Relaxed crystal structures

Cu2MgSiSe2S2 (C2), relaxed in r2SCAN:
{"group": "C2", "cell": {"a": 11.84, "b": 5.529, "c": 5.541, "beta": 117.09}, "sites": [["Cu", "4c", 0.2504, 0, 0.2787], ["Mg", "2a", 0, 0.5118, 0], ["Si", "2b", 0, 0.9853, 0.5], ["Se", "4c", 0.1303, 0.2221, 0.8578], ["S", "4c", 0.1239, 0.7693, 0.3985]]}

Cu2MgSiSeS3 (Cm), relaxed in r2SCAN:
{"group": "Cm", "cell": {"a": 7.73, "b": 7.718, "c": 6.441, "beta": 126.28}, "sites": [["Cu", "4b", 0, 0.236, 0], ["Mg", "2a", 0.4921, 0, 0.4727], ["Si", "2a", 0.9837, 0, 0.4826], ["Se", "2a", 0.3494, 0, 0.746], ["S", "2a", 0.8867, 0, 0.7336], ["S", "4b", 0.3639, 0.2769, 0.234]]}

Mg6Se5S (P31m), relaxed in r2SCAN:
{"group": "P31m", "cell": {"a": 7.256, "c": 6.752}, "sites": [["Mg", "1a", 0, 0, 0], ["Mg", "2b", "1/3", "2/3", 0.017], ["Mg", "3c", 0.3224, 0, 0.5189], ["Se", "2b", "1/3", "2/3", 0.6353], ["Se", "3c", 0.3295, 0, 0.1367], ["S", "1a", 0, 0, 0.6352]]}

Cu2MgSiSeS3 (Pmn21), relaxed in r2SCAN:
{"group": "Pmn2_1", "cell": {"a": 7.615, "b": 6.561, "c": 6.224}, "sites": [["Cu", "4b", 0.2603, 0.1659, 0], ["Mg", "2a", 0, 0.3461, 0.4641], ["Si", "2a", 0, 0.6871, 0.9884], ["Se", "2a", 0, 0.3547, 0.8803], ["S", "2a", 0, 0.697, 0.3334], ["S", "4b", 0.2278, 0.8408, 0.8653]]}
